Relaxed point defects in CsTmCdSe3 (Cmcm)

Each is one defect in a periodic cell, named by the atoms that it adds and removes. Nearby atoms may have rearranged, and its site needn't be the most stable one. Unless it was free, the lattice is the bulk crystal's, which may come from another functional.

Se in place of one Tm atom (Cd8Cs8Se25Tm7, charge +1), relaxed in r2SCAN+rVV10:
48
Lattice="6.2946 7.9219 0 4.1964 0 10.967 10.491 -7.9219 0" pbc="T T T"
Tm 12.567 -0.003 0.009
Se 6.293 7.918 0.001
Se 8.494 -6.096 0.394
Se 1.99 1.836 0.406
Se 10.513 1.908 0.437
Se 6.272 1.91 0.459
Se 16.792 -0.932 2.567
Cs 10.485 -3.856 2.75
Se 4.202 -0.939 2.747
Se 8.395 -0.922 2.737
Se 12.579 -0.928 2.728
Cd 10.488 0.719 2.743
Cd 14.679 0.694 2.738
Cs 6.301 -3.852 2.773
Cs 14.685 -3.853 2.799
Cd 2.11 0.702 2.751
Cd 6.297 0.711 2.757
Cs 8.386 4.052 2.756
Se 10.49 1.904 5.042
Se 14.689 1.918 5.012
Se 12.633 -6.032 5.056
Se 6.271 1.865 5.077
Tm 4.202 -0.064 5.451
Tm 8.404 -0.005 5.488
Tm 12.579 0.01 5.476
Tm 16.782 0.079 5.524
Se 10.494 -1.899 5.922
Se 14.716 -1.858 5.878
Se 8.346 6.043 5.901
Se 6.294 -1.911 5.951
Cs 12.598 -4.05 8.204
Cd 6.302 -0.684 8.226
Cd 10.496 -0.717 8.221
Cd 14.687 -0.711 8.203
Cd 18.874 -0.7 8.211
Se 8.405 0.931 8.236
Se 12.59 0.923 8.227
Se 16.781 0.944 8.218
Cs 6.298 3.853 8.159
Cs 10.498 3.861 8.208
Cs 14.68 3.858 8.193
Se 4.189 0.937 8.375
Se 10.47 -1.908 10.524
Se 14.715 -1.906 10.501
Se 18.993 -1.837 10.552
Se 12.488 6.1 10.567
Tm 8.418 0.007 10.958
Tm 12.589 0 10.965

Se in place of one Tm atom (Cd8Cs8Se25Tm7, charge -1), relaxed in r2SCAN+rVV10:
48
Lattice="6.2946 7.9219 0 4.1964 0 10.967 10.491 -7.9219 0" pbc="T T T"
Tm 12.635 -0.007 0.041
Se 1.991 1.823 0.397
Se 6.277 1.898 0.394
Se 8.512 -6.128 0.506
Se 10.518 1.898 0.47
Se 4.179 -0.959 2.639
Cd 1.865 0.452 2.641
Cs 14.595 -3.964 2.736
Se 8.405 -0.96 2.713
Cd 6.29 0.657 2.668
Cs 8.44 4.029 2.718
Cs 6.328 -3.891 2.803
Cs 10.478 -3.903 2.75
Se 12.596 -0.972 2.777
Cd 14.866 0.472 2.764
Cd 10.512 0.672 2.757
Se 16.759 -1.291 3.178
Se 12.501 -6.059 4.861
Se 6.362 1.924 4.899
Se 14.696 1.846 5.02
Se 10.516 1.892 5.04
Tm 4.167 0.051 5.377
Tm 8.369 0.016 5.466
Tm 12.614 -0.011 5.497
Tm 16.815 -0.048 5.583
Se 10.468 -1.887 5.921
Se 6.287 -1.841 5.943
Se 14.619 -1.922 6.064
Se 8.479 6.06 6.098
Se 4.221 1.293 7.783
Cs 12.543 -4.026 8.243
Cd 10.471 -0.667 8.205
Cd 6.116 -0.466 8.199
Se 8.386 0.976 8.186
Cs 10.507 3.906 8.21
Cs 14.655 3.895 8.161
Cs 6.388 3.966 8.226
Cd 14.693 -0.655 8.294
Cd 19.113 -0.449 8.315
Se 12.579 0.964 8.25
Se 16.804 0.963 8.322
Se 10.467 -1.89 10.493
Se 12.471 6.136 10.457
Se 14.71 -1.897 10.567
Se 19.002 -1.813 10.564
Tm 8.347 0.015 10.923
Se 4.195 0 10.965
Tm 12.591 0.001 10.965

Se in place of one Tm atom (Cd8Cs8Se25Tm7, charge -3), loosely relaxed in r2SCAN+rVV10:
48
Lattice="6.2946 7.9219 0 4.1964 0 10.967 10.491 -7.9219 0" pbc="T T T"
Tm 8.427 0.063 0.009
Tm 12.735 -0.035 0.065
Se 2.265 1.913 0.399
Se 6.354 1.94 0.438
Se 10.519 1.891 0.462
Se 8.055 -5.733 0.641
Cs 10.591 -3.888 2.516
Cd 1.926 0.565 2.525
Cd 14.911 0.683 2.621
Cs 8.457 4.114 2.565
Se 4.22 -0.925 2.724
Cd 6.351 0.625 2.657
Cs 14.703 -3.906 2.775
Se 8.487 -0.943 2.77
Se 12.665 -0.893 2.843
Cd 10.572 0.736 2.764
Cs 6.3 -3.784 2.954
Se 16.793 -1.106 3.033
Se 12.586 -6.019 4.873
Se 6.431 1.951 4.854
Se 14.78 1.915 5.021
Se 10.53 1.961 5.063
Tm 4.249 0.114 5.439
Tm 8.433 0.033 5.517
Tm 16.866 0.033 5.52
Tm 12.668 0.083 5.492
Se 10.553 -1.837 5.949
Se 14.663 -1.854 6.007
Se 6.33 -1.765 6.054
Se 8.538 6.116 6.065
Cs 6.367 3.887 7.731
Se 4.305 1.273 7.938
Cs 8.529 -4.037 8.162
Cd 10.534 -0.618 8.246
Se 8.453 1.024 8.193
Se 12.635 1.039 8.237
Cd 14.714 -0.659 8.289
Cd 19.17 -0.434 8.306
Se 16.857 0.908 8.309
Cs 12.592 -4.052 8.403
Cd 6.173 -0.473 8.434
Cs 10.504 3.987 8.439
Se 12.952 5.883 10.4
Se 14.539 -1.87 10.544
Se 10.575 -1.836 10.524
Se 17.756 -2.635 10.655
Se 19.706 -1.28 10.693
Tm 8.378 0.023 10.958

Se in place of one Tm atom (Cd8Cs8Se25Tm7, charge -2, atomic moments summing to 0.6 μB), loosely relaxed in r2SCAN+rVV10:
48
Lattice="6.2946 7.9219 0 4.1964 0 10.967 10.491 -7.9219 0" pbc="T T T"
Tm 12.642 0.257 0.04
Se 2.254 1.784 0.293
Se 8.189 -5.704 0.513
Se 6.325 1.921 0.458
Se 10.46 2.04 0.489
Cs 10.614 -3.824 2.543
Cd 2.097 0.694 2.631
Cd 14.9 0.762 2.576
Se 4.251 -0.93 2.735
Se 8.497 -0.923 2.733
Cd 6.359 0.65 2.699
Cs 8.404 4.162 2.672
Se 12.657 -0.792 2.759
Cd 10.531 0.794 2.766
Cs 6.327 -3.783 2.866
Se 16.864 -0.926 2.897
Cs 14.84 -3.775 3.065
Se 12.667 -5.958 4.94
Se 6.428 1.9 4.941
Se 14.78 1.983 4.963
Se 10.51 1.988 5.071
Tm 12.668 0.153 5.442
Tm 8.457 0.004 5.514
Tm 4.259 0.064 5.516
Tm 16.869 0.097 5.456
Se 10.608 -1.828 5.893
Se 6.351 -1.818 6.012
Se 14.688 -1.759 5.98
Se 8.469 6.123 6.035
Cs 6.294 3.903 7.735
Cs 8.524 -3.987 8.12
Se 4.267 1.085 8.08
Cd 10.59 -0.628 8.194
Cd 14.746 -0.508 8.229
Se 8.466 0.959 8.205
Se 12.622 1.1 8.215
Se 16.877 1.054 8.236
Cs 12.719 -4.013 8.287
Cd 6.232 -0.594 8.399
Cd 19.037 -0.558 8.359
Cs 10.466 3.992 8.466
Se 10.693 -1.866 10.475
Se 14.736 -1.712 10.496
Se 12.939 5.87 10.46
Se 19.032 -1.602 10.741
Tm 8.506 -0.129 10.932
Se 17.532 -3.666 10.955
Tm 12.648 0.117 10.959

Se in place of one Cd atom (Cd7Cs8Se25Tm8, charge +2), relaxed in r2SCAN+rVV10:
48
Lattice="6.2946 7.9219 0 4.1964 0 10.967 10.491 -7.9219 0" pbc="T T T"
Se 8.4 -5.985 0.41
Se 2.114 1.916 0.443
Se 6.3 1.9 0.396
Se 10.477 1.794 0.79
Cs 6.317 -3.856 2.737
Cs 10.539 -3.823 2.734
Se 4.204 -0.924 2.724
Se 8.217 -0.898 2.717
Se 10.495 0.365 2.734
Cd 2.105 0.709 2.738
Cd 6.174 0.846 2.738
Cd 14.822 0.867 2.737
Cs 8.33 4.132 2.749
Cs 14.692 -3.864 2.753
Se 12.794 -0.892 2.756
Se 16.782 -0.906 2.75
Se 10.489 1.787 4.688
Se 12.593 -6.007 5.035
Se 6.302 1.916 5.068
Se 14.699 1.917 5.081
Tm 8.248 -0.068 5.531
Tm 12.741 -0.071 5.542
Tm 4.16 0.019 5.486
Tm 16.829 0.01 5.485
Se 10.499 -1.844 5.838
Se 6.242 -1.932 5.922
Se 8.392 6.023 5.94
Se 14.733 -1.917 5.971
Cs 14.698 3.892 8.112
Cs 12.616 -4.065 8.197
Cd 6.275 -0.707 8.222
Cd 10.474 -0.714 8.166
Cd 18.902 -0.703 8.226
Se 4.2 0.939 8.222
Se 8.396 0.937 8.161
Se 12.592 0.941 8.221
Cd 14.72 -0.713 8.273
Se 16.788 0.953 8.282
Cs 6.3 3.855 8.259
Cs 10.485 3.884 8.313
Se 10.448 -1.938 10.461
Se 18.926 -1.909 10.531
Se 12.605 6.02 10.51
Se 14.691 -1.845 10.595
Tm 12.447 -0.086 10.891
Tm 16.932 -0.055 10.915
Tm 4.237 0.028 10.959
Tm 8.36 0.006 10.96

Cs in place of one Se atom (Cd8Cs9Se23Tm8, charge +1), loosely relaxed in r2SCAN+rVV10:
48
Lattice="6.2946 7.9219 0 4.1964 0 10.967 10.491 -7.9219 0" pbc="T T T"
Tm 12.556 -0.005 0.025
Tm 6.302 7.834 0.01
Se 2.124 1.825 0.409
Se 8.347 -6.114 0.472
Se 6.307 1.915 0.54
Se 10.5 1.894 0.521
Cs 10.484 -3.948 1.907
Cs 14.692 -3.859 2.729
Cs 6.268 -3.807 2.671
Cd 2.113 0.703 2.738
Se 4.212 -0.935 2.781
Se 16.792 -0.943 2.781
Cd 14.651 0.617 2.779
Cd 6.335 0.653 2.799
Cd 10.479 0.723 2.81
Cs 8.39 4.079 2.767
Se 8.456 -0.968 2.907
Se 12.515 -0.974 2.893
Se 14.728 1.952 5.025
Se 12.632 -6.077 5.071
Se 6.224 1.963 5.059
Se 10.488 1.993 5.075
Cs 10.563 -3.299 5.292
Tm 4.22 -0.06 5.521
Tm 16.804 -0.043 5.504
Tm 8.296 0.254 5.611
Tm 12.64 0.265 5.604
Se 14.553 -1.827 5.946
Se 6.427 -1.864 5.987
Se 8.38 6.008 5.968
Cd 10.497 -0.817 7.771
Cd 14.652 -0.524 8.178
Se 16.813 0.996 8.235
Cs 6.279 3.872 8.194
Cd 6.35 -0.676 8.294
Cd 18.86 -0.707 8.269
Se 4.194 0.889 8.26
Se 8.4 1.01 8.314
Se 12.552 1.063 8.307
Cs 10.484 3.902 8.278
Cs 12.696 -4.075 8.477
Cs 14.637 3.87 8.544
Se 10.545 -1.809 10.392
Se 14.675 -1.794 10.409
Se 18.834 -1.93 10.556
Se 12.608 6.004 10.572
Tm 8.473 -0.014 10.95
Tm 12.543 0.056 10.952

Cs in place of one Se atom (Cd8Cs9Se23Tm8, charge +3), loosely relaxed in r2SCAN+rVV10:
48
Lattice="6.2946 7.9219 0 4.1964 0 10.967 10.491 -7.9219 0" pbc="T T T"
Tm 12.602 0.02 0.015
Tm 4.11 -0.088 0.069
Tm 8.467 -0.005 0.114
Se 6.283 1.811 0.348
Se 8.377 -6.06 0.434
Se 2.111 1.835 0.363
Se 10.494 1.894 0.568
Cs 10.54 -3.94 2.101
Cs 14.682 -3.818 2.587
Cs 6.255 -3.821 2.67
Cd 6.229 0.689 2.674
Cd 14.755 0.696 2.722
Cd 2.091 0.768 2.72
Cs 8.356 4.059 2.738
Se 4.152 -0.945 2.753
Se 16.82 -0.922 2.768
Cd 10.503 0.692 2.842
Se 8.387 -0.94 2.858
Se 12.615 -0.896 2.898
Se 6.09 2.052 4.918
Se 14.902 2.152 4.93
Se 12.607 -5.958 5.027
Se 10.459 1.62 5.259
Tm 4.119 -0.006 5.499
Tm 16.872 0.028 5.479
Tm 8.005 0.307 5.458
Tm 12.949 0.423 5.475
Cs 10.665 -2.878 5.62
Se 6.357 -1.879 5.897
Se 14.573 -1.776 5.903
Se 8.363 6.038 5.931
Cd 14.759 -0.653 8.214
Cd 18.858 -0.679 8.242
Se 4.218 0.88 8.217
Se 8.217 0.941 8.188
Se 16.807 1.015 8.231
Se 12.716 1.057 8.218
Cs 6.277 3.905 8.178
Cs 10.422 3.893 8.217
Cd 6.233 -0.847 8.261
Cs 12.8 -4.134 8.498
Cd 10.493 -0.114 8.549
Cs 14.654 3.861 8.617
Se 10.55 -1.895 10.4
Se 18.837 -1.9 10.52
Se 14.721 -1.836 10.482
Se 12.548 5.941 10.566
Tm 10.478 7.854 10.96

Cs in place of one Se atom (Cd8Cs9Se23Tm8, charge -1), loosely relaxed in r2SCAN+rVV10:
48
Lattice="6.2946 7.9219 0 4.1964 0 10.967 10.491 -7.9219 0" pbc="T T T"
Tm 8.333 0.026 0.015
Tm 12.582 0.022 0.025
Tm 0.114 0.025 0.139
Se 6.213 1.798 0.263
Se 8.483 -6.078 0.401
Se 10.493 1.991 0.442
Se 2.129 1.861 0.556
Cs 6.83 -3.813 2.154
Cs 7.692 3.812 2.153
Cd 5.703 -0.052 2.581
Se 12.615 -0.872 2.744
Se 8.506 -0.813 2.701
Cd 14.772 0.674 2.731
Cs 10.596 -3.851 2.75
Cs 14.565 -3.859 2.808
Se 16.919 -0.859 2.824
Cd 10.552 0.839 2.759
Cd 2.686 0.475 2.912
Cs 10.303 5.005 3.772
Se 6.281 1.886 4.773
Se 14.643 2.004 4.959
Se 10.511 1.908 5.116
Se 12.451 -5.767 5.157
Tm 8.335 0.079 5.362
Tm 12.623 0.036 5.479
Tm 16.808 0.202 5.504
Tm 4.118 0.404 5.603
Se 10.474 -1.83 5.83
Se 14.732 -1.805 5.932
Se 6.209 -1.745 5.948
Se 8.339 6.236 6.104
Cs 8.384 -3.979 8.082
Cd 10.498 -0.595 8.098
Cs 12.607 -3.953 8.178
Cd 14.702 -0.644 8.241
Se 8.371 0.986 8.158
Se 12.621 1.001 8.202
Cd 6.27 -0.58 8.253
Se 16.753 1.042 8.304
Se 4.219 1.088 8.347
Cs 6.353 3.921 8.273
Cs 10.47 3.899 8.299
Cd 18.903 -0.529 8.384
Se 10.515 -1.916 10.299
Se 14.687 -1.859 10.527
Se 12.637 6.013 10.498
Se 18.91 -1.868 10.6
Tm 8.416 0.001 10.934

Cs in place of one Se atom (Cd8Cs9Se23Tm8, charge -3), loosely relaxed in r2SCAN+rVV10:
48
Lattice="6.2946 7.9219 0 4.1964 0 10.967 10.491 -7.9219 0" pbc="T T T"
Tm 8.393 0.116 0.01
Tm 6.253 7.82 0.05
Se 14.659 1.699 0.339
Se 2.119 1.863 0.352
Se 10.441 1.924 0.475
Se 6.236 1.971 0.518
Tm 12.528 -0.159 0.562
Cs 10.285 -4.156 2.027
Cs 6.53 -3.53 2.628
Se 4.239 -0.964 2.722
Se 16.962 -0.937 2.689
Cd 2.196 0.711 2.667
Cs 14.708 -3.715 2.806
Cd 6.341 0.647 2.763
Cs 8.41 4.015 2.763
Se 8.587 -0.68 2.851
Cd 14.384 0.629 2.931
Cd 11.424 1.346 2.878
Se 12.003 -1.519 3.015
Se 12.649 -6.091 4.992
Se 6.152 1.958 5.041
Se 10.355 2.106 5.186
Tm 16.534 0.092 5.337
Tm 12.74 0.286 5.31
Se 14.737 2.271 5.342
Cs 10.765 -3.335 5.448
Tm 4.147 -0.091 5.495
Tm 8.331 0.288 5.479
Se 6.393 -1.84 5.924
Se 14.514 -1.853 6.023
Se 8.292 6.044 5.951
Cd 10.495 -0.718 7.655
Se 16.799 1.004 8.127
Cd 6.355 -0.662 8.233
Se 4.169 0.848 8.207
Cs 6.233 3.909 8.159
Cs 10.506 3.913 8.25
Cd 18.752 -0.69 8.295
Cd 14.673 -0.496 8.25
Se 12.542 1.043 8.289
Se 8.357 1.056 8.28
Cs 12.682 -4.092 8.543
Cs 14.676 3.861 8.549
Se 10.543 -1.751 10.355
Se 14.663 -1.833 10.477
Se 12.62 6.014 10.508
Se 18.828 -1.981 10.564
Tm 8.471 0.021 10.885

Cs in place of one Se atom (Cd8Cs9Se23Tm8, charge +2, atomic moments summing to 0.4 μB), loosely relaxed in r2SCAN+rVV10:
48
Lattice="6.2946 7.9219 0 4.1964 0 10.967 10.491 -7.9219 0" pbc="T T T"
Tm 4.232 -0.04 0.017
Tm 8.374 0.037 0.03
Tm 12.562 -0.001 0.015
Tm 6.298 7.829 0.001
Se 2.125 1.819 0.381
Se 8.356 -6.11 0.452
Se 6.295 1.884 0.491
Se 10.485 1.89 0.525
Cs 10.5 -3.953 1.982
Cs 6.256 -3.824 2.677
Cs 14.684 -3.848 2.676
Cd 14.696 0.633 2.75
Cd 2.111 0.712 2.721
Se 4.194 -0.952 2.766
Se 16.806 -0.948 2.774
Cd 6.29 0.666 2.765
Cd 10.477 0.709 2.813
Cs 8.38 4.066 2.759
Se 8.425 -0.96 2.891
Se 12.548 -0.943 2.903
Se 12.622 -6.051 5.049
Se 6.163 1.992 5.021
Se 14.81 2.03 4.98
Se 10.471 1.874 5.135
Cs 10.652 -3.146 5.43
Tm 4.181 -0.064 5.513
Tm 16.837 -0.034 5.49
Tm 8.167 0.283 5.543
Tm 12.778 0.345 5.532
Se 14.542 -1.805 5.925
Se 6.417 -1.878 5.957
Se 8.372 6.004 5.957
Cd 10.497 -0.653 8.03
Cd 14.688 -0.58 8.192
Se 4.203 0.871 8.241
Se 16.809 0.994 8.228
Cs 6.281 3.871 8.2
Cd 6.313 -0.746 8.286
Cd 18.856 -0.709 8.261
Se 8.372 0.956 8.266
Se 12.573 1.027 8.27
Cs 10.46 3.886 8.285
Cs 12.743 -4.113 8.5
Cs 14.627 3.857 8.562
Se 10.545 -1.86 10.406
Se 14.678 -1.812 10.441
Se 18.828 -1.918 10.551
Se 12.597 5.981 10.575

Cs in place of one Cd atom (Cd7Cs9Se24Tm8, charge -1), loosely relaxed in r2SCAN+rVV10:
48
Lattice="6.2946 7.9219 0 4.1964 0 10.967 10.491 -7.9219 0" pbc="T T T"
Tm 4.189 -0.128 0.013
Tm 6.225 7.823 0
Se 8.355 -6.088 0.47
Se 2.066 1.753 0.489
Se 6.127 1.881 0.453
Cs 10.825 -4.033 2.718
Se 16.761 -1.072 2.72
Se 12.377 -0.828 2.713
Se 8.784 0.049 2.748
Cd 2.144 0.472 2.746
Cd 14.627 0.497 2.707
Cs 11.501 2.62 2.675
Cs 14.597 -3.849 2.757
Cs 7.565 -2.952 2.841
Se 4.282 -1.136 2.767
Cd 6.237 0.708 2.771
Cs 8.183 3.951 2.765
Se 14.656 1.813 4.941
Se 12.556 -6.168 5.004
Se 6.11 1.905 5.094
Tm 4.165 -0.11 5.503
Tm 12.427 -0.064 5.455
Tm 16.714 -0.13 5.471
Tm 8.415 0.187 5.498
Se 10.46 1.884 5.548
Se 10.332 -1.97 5.851
Se 14.577 -1.987 5.921
Se 6.294 -1.891 5.916
Se 8.354 5.889 5.893
Cs 14.601 3.759 7.956
Se 16.77 0.763 8.135
Cd 18.846 -0.859 8.196
Cd 10.399 -0.82 8.194
Se 4.132 0.819 8.242
Se 12.51 0.76 8.181
Cs 6.231 3.769 8.24
Cs 12.489 -4.171 8.257
Cd 6.256 -0.804 8.263
Cd 14.617 -0.82 8.253
Se 8.305 0.843 8.332
Cs 10.478 3.798 8.418
Se 10.502 -1.95 10.548
Se 18.802 -1.985 10.527
Se 14.586 -2.017 10.566
Se 12.543 5.916 10.559
Se 14.665 1.819 10.808
Tm 16.65 -0.079 10.953
Tm 12.615 0.111 10.954

Tm in place of one Se atom (Cd8Cs8Se23Tm9, charge +1), loosely relaxed in r2SCAN+rVV10:
48
Lattice="6.2946 7.9219 0 4.1964 0 10.967 10.491 -7.9219 0" pbc="T T T"
Tm 8.362 0.048 0.056
Se 2.079 1.882 0.346
Se 6.256 1.913 0.42
Se 10.415 1.975 0.44
Se 8.383 -6.081 0.452
Cs 10.136 -4.077 2.327
Cs 4.228 4.104 2.393
Cs 6.225 -3.703 2.697
Se 4.12 -0.833 2.745
Cd 13.962 0.641 2.731
Cd 1.995 0.741 2.659
Cd 6.303 0.703 2.704
Cd 11.04 0.714 2.703
Cs 8.348 4.109 2.704
Se 8.511 -0.781 2.797
Se 16.564 -0.748 2.755
Se 12.021 -1.821 3.724
Se 12.552 -5.889 5.018
Se 10.447 1.906 5.028
Se 6.206 2.003 4.991
Se 14.726 2.007 5.006
Tm 16.705 0.079 5.423
Tm 8.237 0.217 5.412
Tm 4.219 -0.001 5.476
Tm 12.637 0.33 5.597
Tm 12.296 -3.218 5.779
Se 6.298 -1.835 5.886
Se 8.319 6.147 5.859
Se 14.691 -1.931 6.139
Cd 10.672 -1.248 7.761
Se 8.574 0.702 8.146
Se 16.77 1.077 8.141
Cd 6.311 -0.679 8.226
Cd 18.84 -0.627 8.177
Se 4.199 0.953 8.182
Cs 6.424 3.808 8.223
Cs 10.457 3.866 8.202
Se 12.481 0.924 8.291
Cs 14.562 3.859 8.348
Cd 14.652 -0.55 8.356
Cs 12.815 -4.102 8.916
Se 10.531 -1.862 10.47
Se 18.777 -1.817 10.468
Se 12.538 6.03 10.521
Se 14.788 -1.778 10.63
Tm 16.743 0.217 10.826
Tm 8.443 -0.04 10.873
Tm 20.935 -0.02 10.947

Tm in place of one Se atom (Cd8Cs8Se23Tm9, charge +3), loosely relaxed in r2SCAN+rVV10:
48
Lattice="6.2946 7.9219 0 4.1964 0 10.967 10.491 -7.9219 0" pbc="T T T"
Tm 6.398 7.874 0.171
Se 10.459 1.936 0.312
Se 8.496 -6.082 0.377
Se 2.2 1.739 0.647
Se 6.149 1.724 0.576
Cs 6.557 -3.911 2.161
Cs 8.071 3.873 2.273
Cd 10.443 0.79 2.62
Cs 10.564 -3.81 2.669
Cs 14.581 -3.78 2.744
Se 8.264 -0.793 2.711
Se 12.566 -0.782 2.736
Cd 14.798 0.684 2.69
Se 16.956 -0.956 2.832
Cd 2.694 0.231 2.818
Cd 5.665 0.25 2.794
Tm 10.462 5.002 4.662
Se 6.258 2.004 4.841
Se 12.572 -5.994 4.892
Se 14.712 2.015 4.93
Se 10.464 2.277 4.865
Tm 8.392 0.25 5.309
Tm 16.726 0.172 5.443
Tm 12.699 0.08 5.453
Se 10.436 -1.628 5.73
Tm 4.19 0.524 5.741
Se 6.224 -1.776 5.819
Se 14.705 -1.789 5.893
Se 8.521 6.108 6
Cs 8.459 -4.036 8.077
Cs 12.573 -3.981 8.111
Cd 10.489 -0.607 8.082
Se 8.31 0.995 8.071
Cd 6.237 -0.672 8.226
Cd 14.676 -0.645 8.227
Se 16.829 0.94 8.188
Se 12.581 1.022 8.162
Cs 16.791 -3.973 8.375
Cd 18.953 -0.592 8.394
Se 4.246 1.051 8.391
Cs 10.453 3.776 8.663
Se 10.446 -1.869 10.343
Se 14.656 -1.856 10.512
Se 12.662 5.977 10.453
Se 18.907 -1.901 10.595
Tm 8.376 0.043 10.675
Tm 12.535 0.008 10.902
Tm 16.777 0.015 10.952

Tm in place of one Se atom (Cd8Cs8Se23Tm9, charge +5), relaxed in r2SCAN+rVV10:
48
Lattice="6.2946 7.9219 0 4.1964 0 10.967 10.491 -7.9219 0" pbc="T T T"
Tm 12.658 -0.046 0.039
Tm 8.436 0.076 0.02
Tm 16.666 0.066 0.152
Se 8.368 -5.99 0.505
Se 2.12 1.873 0.524
Se 6.279 1.944 0.475
Se 10.479 1.988 0.664
Cs 10.444 -3.797 2.702
Se 8.313 -0.888 2.735
Cd 14.688 0.573 2.712
Cs 14.665 -3.785 2.842
Se 12.553 -0.96 2.763
Se 16.874 -0.961 2.796
Cd 6.46 0.964 2.801
Cd 10.494 0.624 2.94
Cd 1.902 0.912 2.862
Cs 6.404 -3.929 3.06
Cs 8.431 4.144 3.241
Se 14.724 1.797 4.944
Se 12.626 -5.96 5.13
Se 6.243 1.933 5.111
Se 10.501 1.878 5.17
Tm 12.634 -0.066 5.509
Tm 8.373 0.002 5.465
Tm 16.797 -0.008 5.59
Se 10.472 -1.902 5.94
Se 6.173 -1.807 5.911
Tm 4.159 0.194 5.863
Se 14.723 -1.893 6.01
Se 8.465 6.147 6.05
Cs 14.581 3.775 7.312
Cd 10.485 -0.666 8.182
Se 8.356 0.959 8.201
Cs 10.397 3.902 8.234
Cs 12.695 -4.026 8.257
Cs 16.787 -3.959 8.302
Cd 6.305 -0.749 8.264
Cd 14.699 -0.648 8.271
Se 12.555 0.96 8.312
Se 16.746 1.062 8.329
Cd 18.846 -0.582 8.352
Se 4.278 0.967 8.45
Tm 14.759 4.329 10.465
Se 18.915 -1.883 10.587
Se 14.65 -1.778 10.603
Se 10.418 -1.859 10.653
Se 12.733 5.985 10.682
Tm 8.398 0.298 10.776

Tm in place of one Se atom (Cd8Cs8Se23Tm9, charge -1, atomic moments summing to 1.4 μB), relaxed in r2SCAN+rVV10:
48
Lattice="6.2946 7.9219 0 4.1964 0 10.967 10.491 -7.9219 0" pbc="T T T"
Tm 12.599 0.116 0.007
Tm 10.492 -7.823 0.057
Tm 8.378 0.204 0.089
Se 8.393 -5.932 0.5
Se 1.944 2.058 0.492
Se 6.396 2.103 0.543
Se 10.518 2.165 0.522
Tm 4.196 -2.124 1.365
Cd 2.578 0.111 2.638
Se 16.742 -0.952 2.727
Se 12.576 -0.875 2.75
Se 8.509 -0.847 2.708
Cd 5.798 0.064 2.66
Cs 10.572 -3.874 2.792
Cs 14.632 -3.926 2.805
Cd 14.711 0.695 2.763
Cd 10.541 0.839 2.762
Cs 6.585 -3.891 3.105
Cs 8.096 3.9 3.105
Se 12.617 -6.202 4.896
Se 6.198 1.695 4.915
Se 14.733 1.848 5.095
Se 10.517 1.901 5.115
Tm 4.166 -0.178 5.374
Tm 8.349 -0.002 5.379
Tm 16.843 -0.046 5.415
Tm 12.591 -0.016 5.502
Se 6.339 -1.965 6.027
Se 10.484 -1.899 5.957
Se 14.669 -1.913 5.962
Se 8.334 5.915 6.02
Se 8.393 1.066 8.094
Cs 12.627 -4.081 8.179
Cd 14.692 -0.652 8.228
Cd 6.359 -0.609 8.235
Cd 10.435 -0.619 8.215
Se 4.186 0.878 8.194
Se 12.57 0.967 8.246
Se 16.797 0.978 8.221
Cs 14.706 3.858 8.163
Cs 16.712 -4.051 8.293
Cd 18.854 -0.707 8.254
Cs 10.516 3.927 8.323
Se 10.516 -1.839 10.518
Se 12.584 6.041 10.523
Se 18.842 -1.812 10.59
Se 14.668 -1.725 10.574
Tm 8.392 0.596 10.897

Tm in place of one Se atom (Cd8Cs8Se23Tm9, charge -3, atomic moments summing to 1.4 μB), loosely relaxed in r2SCAN+rVV10:
48
Lattice="6.2946 7.9219 0 4.1964 0 10.967 10.491 -7.9219 0" pbc="T T T"
Tm 0.276 -0.111 0.061
Se 6.299 1.84 0.304
Se 10.575 1.819 0.343
Se 8.488 -6.124 0.389
Se 2.1 1.93 0.483
Se 9.149 5.992 1.052
Cs 6.394 -3.846 2.291
Se 8.365 -0.812 2.649
Cs 8.149 3.341 2.62
Cs 10.445 -3.836 2.671
Cs 14.742 -3.845 2.687
Se 12.64 -0.998 2.697
Cd 5.658 0.243 2.657
Cd 10.563 0.616 2.673
Cd 14.712 0.677 2.712
Se 16.815 -0.857 2.778
Cd 2.618 0.691 2.863
Tm 10.16 6.078 3.749
Se 10.505 1.942 4.918
Se 14.605 1.993 4.954
Se 6.282 2.068 4.958
Se 12.327 -5.606 5.146
Tm 12.583 0.04 5.418
Tm 8.2 0.063 5.393
Tm 16.846 0.185 5.357
Tm 4.085 0.607 5.6
Se 6.026 -1.717 5.746
Se 10.412 -1.808 5.819
Se 14.707 -1.804 5.877
Se 8.376 6.136 5.909
Cs 8.407 -3.995 8.099
Cd 10.454 -0.547 8.081
Se 8.244 0.877 8.091
Se 12.628 0.986 8.145
Cs 10.415 3.765 8.112
Cs 12.588 -3.956 8.206
Cd 14.713 -0.673 8.188
Cd 19.042 -0.58 8.242
Se 16.818 0.932 8.227
Cs 6.346 3.904 8.169
Se 4.222 1.134 8.354
Cd 6.109 -1.051 8.538
Se 10.554 -1.887 10.294
Se 14.72 -1.922 10.463
Se 19.008 -1.945 10.464
Tm 16.875 -0.059 10.91
Tm 8.394 0.045 10.854
Tm 12.557 -0.002 10.929
